Relaxed crystal structures

As3Se4 (C2/m), relaxed in r2SCAN+D4:
{"group": "C2/m", "cell": {"a": 6.781, "b": 3.865, "c": 12.543, "beta": 97.83}, "sites": [["As", "2a", 0, 0, 0], ["As", "4i", 0.3824, 0, 0.2712], ["Se", "4i", 0.1187, 0, 0.3796], ["Se", "4i", 0.2931, 0, 0.8749]]}

La3As2Cl2 (R-3m), relaxed in r2SCAN+D4:
{"group": "R-3m", "cell": {"a": 4.329, "c": 38.895}, "sites": [["La", "3a", 0, 0, 0], ["La", "6c", 0, 0, 0.4222], ["As", "6c", 0, 0, 0.2865], ["Cl", "6c", 0, 0, 0.1301]]}

La6(OH)2As5 (R-3m), relaxed in r2SCAN+D4:
{"group": "R-3m", "cell": {"a": 4.28, "c": 67.444}, "sites": [["As", "3a", 0, 0, 0], ["La", "6c", 0, 0, 0.3066], ["As", "6c", 0, 0, 0.3873], ["La", "6c", 0, 0, 0.0798], ["As", "6c", 0, 0, 0.2253], ["La", "6c", 0, 0, 0.4663], ["O", "6c", 0, 0, 0.1493], ["H", "6c", 0, 0, 0.1637]]}

La6Ge(OH)2As4 (R-3m), no spin, relaxed in r2SCAN+D4:
{"group": "R-3m", "cell": {"a": 4.262, "c": 72.617}, "sites": [["Ge", "3a", 0, 0, 0], ["La", "6c", 0, 0, 0.3071], ["As", "6c", 0, 0, 0.3851], ["La", "6c", 0, 0, 0.0759], ["As", "6c", 0, 0, 0.2312], ["La", "6c", 0, 0, 0.4597], ["O", "6c", 0, 0, 0.1389], ["H", "6c", 0, 0, 0.1523]]}

Zr6As5N2H2 (R-3m), relaxed in r2SCAN+D4:
{"group": "R-3m", "cell": {"a": 3.69, "c": 64.134}, "sites": [["As", "3a", 0, 0, 0], ["Zr", "6c", 0, 0, 0.309], ["As", "6c", 0, 0, 0.3852], ["Zr", "6c", 0, 0, 0.2545], ["As", "6c", 0, 0, 0.1043], ["Zr", "6c", 0, 0, 0.4637], ["N", "6c", 0, 0, 0.1888], ["H", "6c", 0, 0, 0.1729]]}

La6(NH2)2As5 (C2/m), relaxed in r2SCAN+D4:
{"group": "C2/m", "cell": {"a": 7.566, "b": 4.284, "c": 23.553, "beta": 94.46}, "sites": [["As", "2a", 0, 0, 0], ["La", "4i", 0.3504, 0, 0.0758], ["As", "4i", 0.7005, 0, 0.1535], ["La", "4i", 0.0501, 0, 0.2268], ["As", "4i", 0.4006, 0, 0.3079], ["La", "4i", 0.7346, 0, 0.3777], ["N", "4i", 0.1618, 0, 0.4389], ["H", "4i", 0.2631, 0, 0.4705], ["H", "4i", 0.0533, 0, 0.4623]]}

La6(OH)As5F (P2/m), no spin, relaxed in r2SCAN+D4:
{"group": "P2/m", "cell": {"a": 7.401, "b": 4.271, "c": 22.401, "beta": 96.56}, "sites": [["As", "1a", 0, 0, 0], ["As", "1e", 0.5, 0.5, 0], ["La", "2m", 0.6946, 0, 0.0809], ["La", "2n", 0.1946, 0.5, 0.0809], ["As", "2m", 0.3898, 0, 0.1637], ["As", "2n", 0.8902, 0.5, 0.1637], ["La", "2m", 0.0835, 0, 0.242], ["La", "2n", 0.584, 0.5, 0.242], ["As", "2m", 0.7796, 0, 0.3282], ["As", "2n", 0.2811, 0.5, 0.328], ["La", "2m", 0.4711, 0, 0.4032], ["La", "2n", 0.9755, 0.5, 0.4031], ["O", "2m", 0.1535, 0, 0.4512], ["H", "2m", 0.1717, 0, 0.4947], ["F", "2n", 0.6568, 0.5, 0.4487]]}

La6(NH2)2As5 (C2/m), relaxed in rev-vdW-DF2:
{"group": "C2/m", "cell": {"a": 7.532, "b": 4.269, "c": 23.568, "beta": 94.35}, "sites": [["As", "2a", 0, 0, 0], ["La", "4i", 0.3498, 0, 0.0755], ["As", "4i", 0.6993, 0, 0.1527], ["La", "4i", 0.0484, 0, 0.2258], ["As", "4i", 0.3983, 0, 0.3063], ["La", "4i", 0.7325, 0, 0.3764], ["N", "4i", 0.159, 0, 0.4374], ["H", "4i", 0.2624, 0, 0.4691], ["H", "4i", 0.049, 0, 0.4612]]}

Y6(NH2)2As5 (C2/m), relaxed in r2SCAN+D4:
{"group": "C2/m", "cell": {"a": 7.2, "b": 3.997, "c": 22.558, "beta": 93.83}, "sites": [["As", "2a", 0, 0, 0], ["Y", "4i", 0.3465, 0, 0.0739], ["As", "4i", 0.6926, 0, 0.1495], ["Y", "4i", 0.0376, 0, 0.2211], ["As", "4i", 0.383, 0, 0.2998], ["Y", "4i", 0.7106, 0, 0.3686], ["N", "4i", 0.1662, 0, 0.4315], ["H", "4i", 0.2753, 0, 0.4631], ["H", "4i", 0.0548, 0, 0.4574]]}

La6C2As5H6 (R-3m), relaxed in r2SCAN+D4:
{"group": "R-3m", "cell": {"a": 4.295, "c": 72.879}, "sites": [["As", "3a", 0, 0, 0], ["La", "6c", 0, 0, 0.3087], ["As", "6c", 0, 0, 0.3831], ["La", "6c", 0, 0, 0.0736], ["As", "6c", 0, 0, 0.2335], ["La", "6c", 0, 0, 0.4557], ["C", "6c", 0, 0, 0.1439], ["H", "18h", 0.8658, 0.1342, 0.1505]]}

La6(NH2)2As5 (P21/c), relaxed in r2SCAN+D4:
{"group": "P2_1/c", "cell": {"a": 23.155, "b": 4.365, "c": 7.48, "beta": 96.48}, "sites": [["La", "4e", 0.0771, 0.0001, 0.361], ["La", "4e", 0.2306, 0.0003, 0.0832], ["La", "4e", 0.384, 0.0351, 0.8122], ["As", "2a", 0, 0, 0], ["As", "4e", 0.1562, 0.5006, 0.2229], ["As", "4e", 0.3134, 0.5114, 0.9464], ["N", "4e", 0.448, 0.1197, 0.13], ["H", "4e", 0.4741, 0.5537, 0.6845], ["H", "4e", 0.4769, 0.2517, 0.0693]]}

La6(NH2)2As5 (C2/m), relaxed in r2SCAN+D4:
{"group": "C2/m", "cell": {"a": 7.49, "b": 4.27, "c": 23.246, "beta": 96.58}, "sites": [["As", "2a", 0, 0, 0], ["La", "4i", 0.3597, 0, 0.0776], ["As", "4i", 0.7205, 0, 0.157], ["La", "4i", 0.079, 0, 0.2322], ["As", "4i", 0.4415, 0, 0.3148], ["La", "4i", 0.8032, 0, 0.3861], ["N", "4i", 0.1404, 0, 0.4449], ["H", "8j", 0.1308, 0.1838, 0.4729]]}

La6(NH2)2As5 (C2/m), relaxed in r2SCAN+D4:
{"group": "C2/m", "cell": {"a": 14.201, "b": 4.288, "c": 12.382, "beta": 95.55}, "sites": [["La", "4i", 0.5685, 0, 0.2716], ["La", "4i", 0.2824, 0, 0.1343], ["La", "4i", 0.8579, 0, 0.4248], ["As", "4i", 0.9254, 0, 0.1848], ["As", "4i", 0.211, 0, 0.3491], ["As", "2d", 0, 0.5, 0.5], ["N", "4i", 0.6608, 0, 0.0755], ["H", "8j", 0.6168, 0.1813, 0.0484]]}

La6(NH2)2As5 (P1), relaxed in r2SCAN+D4:
{"group": "P1", "cell": {"a": 4.305, "b": 7.554, "c": 22.765, "alpha": 88.03, "beta": 84.81, "gamma": 89.84}, "sites": [["La", "1a", 0, 0, 0], ["La", "1a", 0.0696, 0.6856, 0.8382], ["La", "1a", 0.1935, 0.8092, 0.6368], ["La", "1a", 0.2691, 0.4621, 0.4788], ["La", "1a", 0.3463, 0.14, 0.318], ["La", "1a", 0.4229, 0.82, 0.1591], ["La", "1a", 0.4991, 0.5016, 0.0002], ["La", "1a", 0.5762, 0.1864, 0.8425], ["La", "1a", 0.6934, 0.2515, 0.6359], ["La", "1a", 0.7704, 0.9553, 0.4747], ["La", "1a", 0.8465, 0.6373, 0.3175], ["La", "1a", 0.9231, 0.3192, 0.1588], ["As", "1a", 0.0398, 0.3422, 0.9197], ["As", "1a", 0.2341, 0.1158, 0.5489], ["As", "1a", 0.3092, 0.7965, 0.3944], ["As", "1a", 0.3856, 0.4788, 0.2361], ["As", "1a", 0.4622, 0.16, 0.0774], ["As", "1a", 0.537, 0.8413, 0.918], ["As", "1a", 0.7306, 0.6193, 0.5587], ["As", "1a", 0.8086, 0.3002, 0.396], ["As", "1a", 0.8854, 0.9799, 0.2367], ["As", "1a", 0.9621, 0.6609, 0.0778], ["N", "1a", 0.093, 0.0262, 0.7935], ["N", "1a", 0.1621, 0.342, 0.6895], ["N", "1a", 0.631, 0.4994, 0.7938], ["N", "1a", 0.6778, 0.959, 0.677], ["H", "1a", 0.1627, 0.2624, 0.7268], ["H", "1a", 0.1869, 0.4671, 0.7046], ["H", "1a", 0.1917, 0.6917, 0.7363], ["H", "1a", 0.2894, 0.9963, 0.7661], ["H", "1a", 0.4985, 0.5625, 0.7637], ["H", "1a", 0.6549, 0.862, 0.7102], ["H", "1a", 0.8062, 0.4555, 0.7639], ["H", "1a", 0.9429, 0.0199, 0.7605]]}
